Relaxed point defects in Li2B2Se5 (Cmcm)

Each is one defect in a periodic cell, named by the atoms that it adds and removes. Nearby atoms may have rearranged, and its site needn't be the most stable one. Unless it was free, the lattice is the bulk crystal's, which may come from another functional.

B in place of one Se atom (B13Li12Se29, charge +1), loosely relaxed in r2SCAN+rVV10:
54
Lattice="0 -6.6968 7.1728 -8.4787 -3.3484 -7.1728 8.4787 -3.3484 -7.1728" pbc="T T T"
Se -0.058 -7.715 -8.951
B -1.527 -9.034 -8.874
Se 5.224 -5.166 -8.911
Se -5.104 -5.121 -8.926
B 1.446 -8.886 -8.709
Se 1.036 -10.751 -8.05
Li 4.567 -3.393 -7.158
Li -3.948 -6.683 -7.144
Li 4.066 -6.677 -7.115
Li -4.551 -3.389 -7.068
B 0.521 -10.284 -6.04
Se -1.103 -9.171 -5.717
Se -0.209 -12.345 -5.454
B 1.5 -4.282 -5.459
B -1.689 -11.006 -5.432
Se 0.038 -5.555 -5.423
Se 3.34 -4.907 -5.412
B -1.447 -4.309 -5.403
Se 5.199 -8.262 -5.337
Se -5.127 -8.205 -5.327
Se 7.297 -5.737 -5.272
Se -3.297 -4.912 -5.321
Se -7.298 -5.694 -5.203
B 1.44 -10.998 -4.895
Li 3.972 -6.664 -3.651
Li 4.716 -10.136 -3.595
Li -4.608 -10.026 -3.56
Li 4.47 -3.322 -3.616
Li -3.899 -6.717 -3.548
Li -4.423 -3.373 -3.491
Se 1.144 -10.885 -2.756
Se -1.175 -10.941 -2.23
B 1.52 -8.98 -2.193
B -1.454 -9.042 -1.95
Se 3.356 -8.534 -1.944
Se 0.031 -7.783 -1.919
Se 7.323 -7.6 -1.751
Se 5.106 -5.122 -1.838
Se -1.094 -4.318 -1.762
Se 1.274 -4.306 -1.77
B 1.534 -2.395 -1.762
Se 0.056 -1.14 -1.769
Se -3.294 -8.487 -1.718
B -1.406 -2.415 -1.747
Se -5.164 -5.159 -1.64
Li 3.83 -6.641 -0.039
Li -3.917 -6.773 0.162
Se 1.186 -9.074 1.627
Se -1.175 -9.098 1.688
Se 4.952 -8.232 1.748
Se 0.056 -5.536 1.845
B -1.437 -4.3 1.844
B 1.506 -4.248 1.88
Se -5.199 -8.33 1.985

B in place of one Se atom (B13Li12Se29, charge -1), loosely relaxed in r2SCAN+rVV10:
54
Lattice="0 -6.6968 7.1728 -8.4787 -3.3484 -7.1728 8.4787 -3.3484 -7.1728" pbc="T T T"
Se -0.036 -7.837 -9.092
Se -5.153 -5.156 -8.954
Se 5.152 -5.152 -8.984
Se -1.185 -4.341 -8.975
Se 1.18 -4.335 -8.979
B -1.47 -9.089 -8.424
B 1.441 -8.871 -8.189
Li 3.992 -6.711 -7.156
Li -3.977 -6.705 -7.125
Li -4.488 -3.337 -7.14
B 1.007 -9.677 -6.797
Se -0.942 -9.207 -6.342
B 1.489 -10.974 -5.874
B -1.455 -11.022 -5.663
Se 0.059 -5.526 -5.364
Se 3.374 -4.841 -5.361
B -1.44 -4.29 -5.355
B 1.522 -4.245 -5.368
Se -5.176 -8.204 -5.276
Se 5.148 -8.215 -5.295
Se 7.272 -5.699 -5.293
Se -3.291 -4.895 -5.33
Se 0.027 -12.158 -5.188
Se -7.322 -5.68 -5.222
Li 4.482 -10.063 -3.603
Li -4.704 -3.383 -3.554
Li -4.531 -10.02 -3.543
Li -4.065 -6.623 -3.476
Li 4.038 -6.625 -3.507
Li 4.688 -3.366 -3.525
Se -0.003 -7.872 -1.97
B -1.48 -9.131 -1.864
B 1.474 -9.13 -1.859
Se -3.311 -8.492 -1.795
Se 3.313 -8.512 -1.795
Se 7.241 -7.708 -1.844
Se -1.174 -4.352 -1.758
B -1.489 -2.444 -1.781
B 1.479 -2.421 -1.758
Se -0.013 -1.181 -1.754
Se -5.169 -5.132 -1.669
Se 1.201 -4.33 -1.74
Se 5.115 -5.148 -1.647
Se -7.426 -7.721 -1.407
Li 4.634 -9.988 -0.006
Li 3.865 -6.665 0.047
Li -3.955 -6.649 0.042
Se -5.171 -8.25 1.75
Se -1.177 -9.074 1.796
Se 1.192 -9.036 1.787
Se 5.174 -8.168 1.814
Se 0 -5.509 1.879
B -1.488 -4.256 1.905
B 1.462 -4.233 1.908

Se in place of one Li atom (B12Li11Se31, charge +1), loosely relaxed in r2SCAN+rVV10:
54
Lattice="0 -6.6968 7.1728 -8.4787 -3.3484 -7.1728 8.4787 -3.3484 -7.1728" pbc="T T T"
Se -4.914 -5.285 -9.066
B -1.472 -9.192 -9.006
Se 0.938 -4.313 -8.966
B 1.468 -8.992 -8.897
Se -0.081 -7.833 -8.942
Se 5.338 -5.04 -8.889
Se -1.43 -4.312 -8.928
Li -3.871 -6.881 -7.188
Li 4.417 -3.359 -7.163
Li 3.941 -6.526 -7.107
Se 0.294 -12.308 -5.498
B -1.25 -11.111 -5.475
B 1.681 -10.962 -5.463
Se -5.193 -8.455 -5.504
Se -1.04 -9.204 -5.378
Se 1.321 -9.068 -5.369
Se -7.171 -5.819 -5.439
Se 3.145 -4.827 -5.37
B 1.272 -4.279 -5.361
Se 5.137 -8.042 -5.283
Se 7.427 -5.677 -5.331
Se -0.176 -5.584 -5.306
B -1.69 -4.368 -5.319
Se -3.522 -5.074 -5.241
Li -4.428 -10.185 -3.755
Li 4.733 -3.501 -3.704
Li -4.814 -6.697 -3.607
Li 3.677 -6.674 -3.566
Li -4.35 -3.258 -3.453
Li 4.907 -9.804 -3.371
Se -3.525 -8.363 -1.872
B -1.679 -9.094 -1.812
B 1.273 -9.123 -1.818
Se 3.143 -8.576 -1.803
Se -0.2 -7.84 -1.85
Se 7.417 -7.727 -1.837
Se -7.176 -7.571 -1.773
Se 5.136 -5.324 -1.848
Se 1.308 -4.307 -1.813
Se -1.055 -4.218 -1.771
B 1.667 -2.407 -1.801
Se -5.192 -4.953 -1.676
B -1.283 -2.307 -1.721
Se 0.238 -1.092 -1.739
Li 3.974 -6.868 -0.064
Se -4.492 -9.855 0.011
Li -3.755 -6.392 -0.041
Se 5.375 -8.367 1.699
B 1.475 -4.404 1.712
Se -1.445 -9.147 1.753
Se 0.923 -9.088 1.775
Se -4.864 -8.075 1.764
Se -0.075 -5.565 1.78
B -1.461 -4.206 1.841

Se in place of one Li atom (B12Li11Se31, charge -1), loosely relaxed in r2SCAN+rVV10:
54
Lattice="0 -6.6968 7.1728 -8.4787 -3.3484 -7.1728 8.4787 -3.3484 -7.1728" pbc="T T T"
Se -5.14 -5.3 -9.07
B -1.407 -9.316 -8.977
Se 0.114 -8.098 -8.994
Se -1.176 -4.416 -8.974
Se 5.179 -5.221 -8.919
Se 1.19 -4.372 -8.855
B 1.618 -9.337 -8.836
Li -3.874 -6.642 -7.222
Li 4.561 -3.388 -7.178
Li 3.859 -6.712 -7.149
Se -1.315 -9.05 -5.463
Se -5.181 -8.216 -5.477
B -1.587 -10.963 -5.405
Se -7.31 -5.676 -5.425
Se 7.276 -5.694 -5.378
Se -0.051 -5.505 -5.384
Se -3.38 -4.85 -5.396
Se 3.276 -4.908 -5.367
B -1.551 -4.257 -5.389
B 1.436 -4.259 -5.372
Se 1.042 -9.015 -5.278
Se 5.143 -8.226 -5.349
Se -0.105 -12.202 -5.237
B 1.331 -10.91 -5.1
Se 3.159 -11.456 -4.799
Li -4.836 -10.191 -3.719
Li -3.992 -6.598 -3.718
Li -4.562 -3.449 -3.569
Li 4.589 -3.416 -3.619
Li 3.924 -6.689 -3.547
Li 4.727 -9.936 -3.436
Se -3.287 -8.622 -2.393
B -1.485 -9.221 -1.997
B 1.513 -2.549 -1.857
Se -0.044 -7.929 -1.843
Se 7.356 -7.86 -1.774
Se 5.265 -5.2 -1.832
Se -5.102 -5.143 -1.786
Se 1.185 -4.454 -1.809
Se -1.192 -4.428 -1.812
B -1.466 -2.508 -1.769
Se 0.029 -1.283 -1.818
B 1.457 -9.157 -1.743
Se 3.292 -8.519 -1.744
Se -7.088 -7.905 -1.39
Li -3.341 -6.332 -0.355
Li 3.956 -6.662 -0.065
Se -4.41 -8.486 -0.024
Se -1.252 -9.04 1.702
Se 5.062 -8.256 1.731
B 1.466 -4.234 1.731
Se 1.126 -9.048 1.795
Se -0.008 -5.496 1.805
B -1.496 -4.248 1.827

Se in place of one B atom (B11Li12Se31, charge +1), relaxed in r2SCAN+rVV10:
54
Lattice="0 -6.6968 7.1728 -8.4787 -3.3484 -7.1728 8.4787 -3.3484 -7.1728" pbc="T T T"
Se -0.061 -7.946 -9.187
B -1.541 -9.215 -9.068
Se -5.152 -5.192 -9.109
Se -1.221 -4.43 -8.976
Se 5.18 -5.282 -8.78
Se 1.134 -4.464 -8.766
B 1.358 -9.219 -8.507
Li -3.904 -6.634 -7.276
Li 4.534 -3.393 -7.137
Li 3.964 -6.765 -7.002
Se 1.046 -8.651 -6.445
Se -1.225 -8.907 -5.676
B -1.479 -10.839 -5.581
Se -0.003 -12.091 -5.445
Se -5.084 -8.129 -5.445
Se -7.284 -5.632 -5.359
Se 3.223 -4.854 -5.367
Se 5.215 -8.28 -5.261
Se 7.302 -5.708 -5.34
Se -0.144 -5.39 -5.297
Se -3.452 -4.613 -5.343
B 1.391 -4.189 -5.35
B -1.574 -4.081 -5.335
Se 1.65 -10.512 -4.803
Li -4.595 -9.987 -3.675
Li 4.606 -3.38 -3.651
Li 3.85 -6.733 -3.588
Li -4.024 -6.622 -3.57
Li 4.928 -10.21 -3.482
Li -4.631 -3.437 -3.219
Se 0.04 -7.985 -1.959
B -1.472 -9.207 -1.882
Se -3.288 -8.511 -1.896
Se 5.102 -5.232 -1.878
B 1.491 -9.253 -1.761
Se 3.335 -8.665 -1.836
Se -7.316 -7.787 -1.8
Se 7.263 -7.781 -1.751
Se 1.233 -4.403 -1.795
B 1.491 -2.491 -1.832
Se -0.008 -1.262 -1.752
Se -1.133 -4.456 -1.715
B -1.455 -2.555 -1.678
Se -5.203 -5.297 -1.497
Li -4.738 -10.001 -0.273
Li 3.836 -6.697 -0.077
Li -3.647 -6.786 0.067
Se 5.195 -8.174 1.724
Se 1.157 -8.966 1.778
Se -1.21 -8.888 1.78
Se 0.089 -5.481 1.844
B 1.539 -4.184 1.801
Se -4.949 -8.53 1.884
B -1.429 -4.275 1.872

Se in place of one B atom (B11Li12Se31, charge +3), loosely relaxed in r2SCAN+rVV10:
54
Lattice="0 -6.6968 7.1728 -8.4787 -3.3484 -7.1728 8.4787 -3.3484 -7.1728" pbc="T T T"
Se -5.254 -5.199 -9.185
B -1.43 -9.174 -8.995
Se -1.163 -4.405 -8.991
B 1.537 -9.186 -8.865
Se 0.063 -7.927 -8.946
Se 1.16 -4.281 -8.878
Se 5.087 -5.186 -8.773
Li -4.028 -6.631 -7.451
Li 4.445 -3.401 -7.109
Li 4.032 -6.824 -6.994
Se -4.992 -8.048 -5.478
Se -3.385 -4.63 -5.515
B -1.571 -10.842 -5.399
Se -1.435 -8.918 -5.425
Se -7.293 -5.646 -5.416
Se -0.134 -5.472 -5.412
B 1.437 -4.316 -5.366
B -1.507 -4.094 -5.444
Se -0.09 -12.092 -5.275
Se 0.888 -8.559 -5.335
Se 5.281 -8.397 -5.293
Se 7.312 -5.798 -5.333
Se 3.251 -4.984 -5.333
Se 1.71 -10.693 -4.805
Li -4.7 -10.06 -3.823
Li 4.557 -3.421 -3.657
Li 3.981 -6.761 -3.573
Li -4.014 -6.595 -3.531
Li 5.158 -9.963 -3.254
Li -4.742 -3.323 -3.111
Se -3.35 -8.595 -2.038
B -1.525 -9.172 -1.865
Se 5.211 -5.198 -1.869
Se 1.087 -4.372 -1.893
B 1.381 -2.463 -1.915
Se 3.294 -8.519 -1.77
Se -0.09 -7.851 -1.806
Se -1.259 -4.393 -1.768
Se -0.097 -1.21 -1.805
B 1.442 -9.028 -1.706
Se -7.246 -7.746 -1.731
Se 7.346 -7.744 -1.732
B -1.56 -2.48 -1.701
Se -5.083 -5.295 -1.567
Li -5.349 -9.747 -0.681
Li 3.91 -6.616 -0.077
Li -3.513 -6.877 -0.024
Se -4.535 -9.19 1.674
Se -1.115 -8.904 1.736
Se 5.131 -8.239 1.717
B 1.605 -4.185 1.733
Se 1.233 -9.086 1.756
Se 0.206 -5.535 1.784
B -1.354 -4.381 1.837

Se in place of one B atom (B11Li12Se31, charge -1), loosely relaxed in r2SCAN+rVV10:
54
Lattice="0 -6.6968 7.1728 -8.4787 -3.3484 -7.1728 8.4787 -3.3484 -7.1728" pbc="T T T"
Se -0.04 -7.962 -9.065
Se -5.172 -5.297 -9.068
B -1.509 -9.23 -9
B 1.455 -9.203 -9.031
Se -1.153 -4.422 -9.005
Se 1.204 -4.392 -8.876
Se 5.123 -5.221 -8.761
Li -4.319 -3.599 -7.278
Li -3.963 -6.869 -7.234
Li 3.608 -6.721 -7.136
Li 4.652 -3.302 -7.073
Se -2.924 -11.435 -5.374
B -1.13 -10.582 -5.383
Se 2.281 -10.216 -5.368
Se -1.178 -8.651 -5.43
Se -5.337 -8.307 -5.421
Se 4.923 -8.202 -5.356
Se 1.116 -8.003 -5.398
Se -7.465 -5.784 -5.398
Se 7.121 -5.736 -5.368
Se -0.076 -5.263 -5.357
Se -3.276 -5.212 -5.442
B -1.647 -4.131 -5.395
Se 0.411 -11.742 -5.347
Se 3.261 -4.758 -5.342
B 1.436 -4.033 -5.338
Li -4.598 -10.169 -3.7
Li -3.977 -6.847 -3.652
Li 4.349 -10.246 -3.551
Li 3.626 -6.721 -3.563
Li 4.686 -3.376 -3.624
Li -4.218 -3.588 -3.5
Se -3.358 -8.648 -1.966
B -1.503 -9.218 -1.867
Se -0.043 -7.948 -1.763
Se -7.31 -7.758 -1.806
Se 7.285 -7.785 -1.772
Se -5.17 -5.282 -1.819
Se 5.121 -5.266 -1.846
Se -1.232 -4.403 -1.753
Se 1.137 -4.416 -1.834
B 1.445 -2.513 -1.84
B 1.458 -9.178 -1.678
Se 3.302 -8.56 -1.669
B -1.52 -2.49 -1.688
Se -0.024 -1.244 -1.734
Li -4.061 -6.928 -0.012
Li 3.963 -6.762 0.056
Se -1.496 -8.898 1.812
Se 1.107 -8.854 1.838
Se -4.294 -8.728 1.797
Se -0.219 -5.568 1.791
B -1.692 -4.294 1.804
B 1.287 -4.345 1.765

Se in place of one B atom (B11Li12Se31, charge -3), loosely relaxed in r2SCAN+rVV10:
54
Lattice="0 -6.6968 7.1728 -8.4787 -3.3484 -7.1728 8.4787 -3.3484 -7.1728" pbc="T T T"
Se -0.056 -5.754 -12.321
B 1.598 -9.456 -9.073
B -1.65 -9.496 -9
Se -5.2 -5.206 -9.008
Se -1.201 -4.368 -8.975
Se 1.168 -4.237 -9.012
Se -0.027 -8.357 -8.91
Se 5.148 -5.073 -8.89
Li -3.911 -6.768 -7.274
Li 3.767 -6.495 -7.16
Li -4.59 -3.384 -6.98
Se 1.833 -11.727 -6.438
Se -5.186 -8.378 -5.66
Se 5.113 -8.036 -5.465
Se -7.238 -5.751 -5.521
Se -0.019 -5.452 -5.461
B 1.401 -4.122 -5.462
Se 7.352 -5.679 -5.397
Se -3.355 -5.087 -5.356
Se 3.286 -4.624 -5.447
B -1.577 -4.29 -5.417
Se -3.17 -11.379 -5.244
B -1.251 -10.917 -5.187
Se -0.895 -9.023 -5.169
Se 1.387 -8.716 -4.538
Li 4.577 -3.196 -3.663
Li 3.812 -6.528 -3.632
Li -4.674 -9.914 -3.527
Li -4.452 -3.454 -3.498
Li 4.947 -9.52 -3.28
Li -4.527 -6.935 -3.34
B 1.32 -8.987 -2.474
Se -6.782 -7.95 -2.366
Se 5.22 -4.983 -2.009
Se 3.182 -8.372 -1.944
Se 1.124 -4.353 -1.894
Se -1.248 -4.314 -1.824
B 1.432 -2.45 -1.841
Se -0.018 -1.158 -1.77
B -1.566 -9.149 -1.723
Se -3.444 -8.624 -1.657
Se -0.178 -7.837 -1.71
B -1.513 -2.396 -1.744
Se 6.715 -8.027 -1.569
Se -5.227 -5.035 -1.62
Li 4.51 -6.798 -0.359
Li 4.673 -9.675 -0.149
Li -3.945 -6.665 0.042
Se -0.068 -5.524 1.638
B 1.481 -4.335 1.654
B -1.49 -4.211 1.716
Se -1.372 -9.056 1.815
Se 1.009 -8.937 1.753
Se -4.72 -8.165 2.136

Se in place of one B atom (B11Li12Se31, charge +2, atomic moments summing to 0.6 μB), loosely relaxed in r2SCAN+rVV10:
54
Lattice="0 -6.6968 7.1728 -8.4787 -3.3484 -7.1728 8.4787 -3.3484 -7.1728" pbc="T T T"
Se -0.07 -7.804 -9.15
B -1.56 -9.058 -9.089
Se -5.144 -5.133 -9.11
Se -1.212 -4.367 -8.971
Se 1.139 -4.412 -8.769
Se 5.178 -5.257 -8.745
B 1.339 -9.097 -8.503
Li -3.929 -6.592 -7.28
Li 4.454 -3.403 -7.139
Li 3.978 -6.785 -6.995
Se 1.059 -8.679 -6.413
Se -1.233 -8.976 -5.757
B -1.464 -10.9 -5.57
Se 0.017 -12.148 -5.474
Se -5.06 -8.16 -5.452
Se 3.217 -4.911 -5.355
Se 5.206 -8.367 -5.267
Se 7.303 -5.845 -5.306
Se -7.323 -5.746 -5.281
Se -0.164 -5.45 -5.278
Se -3.462 -4.603 -5.332
B 1.382 -4.264 -5.328
B -1.57 -4.114 -5.313
Se 1.651 -10.568 -4.819
Li -4.525 -9.992 -3.686
Li 4.54 -3.351 -3.678
Li 3.848 -6.745 -3.593
Li -4.002 -6.61 -3.581
Li 4.874 -10.275 -3.495
Li -4.602 -3.432 -3.173
Se 0.053 -7.924 -1.978
B -1.457 -9.145 -1.892
Se 3.348 -8.651 -1.862
Se -3.278 -8.468 -1.915
Se -7.398 -7.656 -1.884
Se 7.238 -7.658 -1.921
Se 5.07 -5.155 -1.893
B 1.495 -9.2 -1.778
B 1.495 -2.393 -1.8
Se -1.108 -4.38 -1.655
Se 1.239 -4.314 -1.73
Se -0.009 -1.172 -1.698
B -1.447 -2.475 -1.635
Se -5.201 -5.29 -1.504
Li -4.614 -10.003 -0.291
Li 3.858 -6.71 -0.104
Li -3.672 -6.836 0.071
Se 5.204 -8.211 1.685
Se 1.168 -9.037 1.825
Se -1.19 -8.927 1.82
Se 0.11 -5.618 1.814
B 1.546 -4.309 1.806
Se -4.954 -8.643 1.888
B -1.425 -4.432 1.863

Se in place of one B atom (B11Li12Se31, charge -2, atomic moments summing to 0.6 μB), loosely relaxed in r2SCAN+rVV10:
54
Lattice="0 -6.6968 7.1728 -8.4787 -3.3484 -7.1728 8.4787 -3.3484 -7.1728" pbc="T T T"
B -1.633 -9.364 -9.063
B 1.443 -9.334 -9.063
Se -0.096 -8.138 -8.95
Se -5.157 -5.201 -9.012
Se -1.218 -4.366 -9.002
Se 1.152 -4.258 -8.996
Se 5.18 -5.117 -8.859
Li -3.911 -6.753 -7.236
Li 3.728 -6.534 -7.184
Li -4.56 -3.418 -6.978
Se -5.214 -8.332 -5.478
Se 5.083 -8.04 -5.501
Se -0.025 -5.445 -5.453
B 1.398 -4.12 -5.464
Se 0.018 -12.416 -5.411
Se -3.085 -11.402 -5.382
Se -7.257 -5.731 -5.446
Se 7.333 -5.671 -5.417
Se 3.278 -4.648 -5.44
B -1.571 -4.274 -5.392
B -1.175 -10.884 -5.328
Se -3.342 -5.1 -5.33
Se -0.822 -8.997 -5.192
Se 1.446 -8.731 -4.501
Li 3.731 -6.588 -3.651
Li 4.634 -3.223 -3.67
Li -4.52 -10.022 -3.574
Li 4.802 -9.656 -3.394
Li -4.154 -6.822 -3.438
Li -4.422 -3.519 -3.433
B 1.325 -9.012 -2.444
Se -7.172 -7.867 -2.227
Se 3.207 -8.415 -1.868
Se 6.932 -7.919 -1.89
Se 5.118 -5.073 -1.928
Se 1.155 -4.36 -1.883
Se -1.215 -4.333 -1.806
B 1.478 -2.459 -1.846
Se 0.02 -1.18 -1.773
B -1.576 -9.146 -1.731
Se -3.459 -8.596 -1.68
Se -0.176 -7.845 -1.683
Se -5.259 -5.17 -1.652
B -1.476 -2.417 -1.727
Li 4.032 -6.667 -0.168
Li 4.548 -9.823 -0.066
Li -3.893 -6.723 0.115
Se -6.447 -8.327 0.71
Se -0.091 -5.512 1.65
B 1.437 -4.31 1.713
B -1.525 -4.203 1.704
Se -1.381 -9.037 1.83
Se 1 -8.94 1.77
Se -4.619 -8.234 2.258
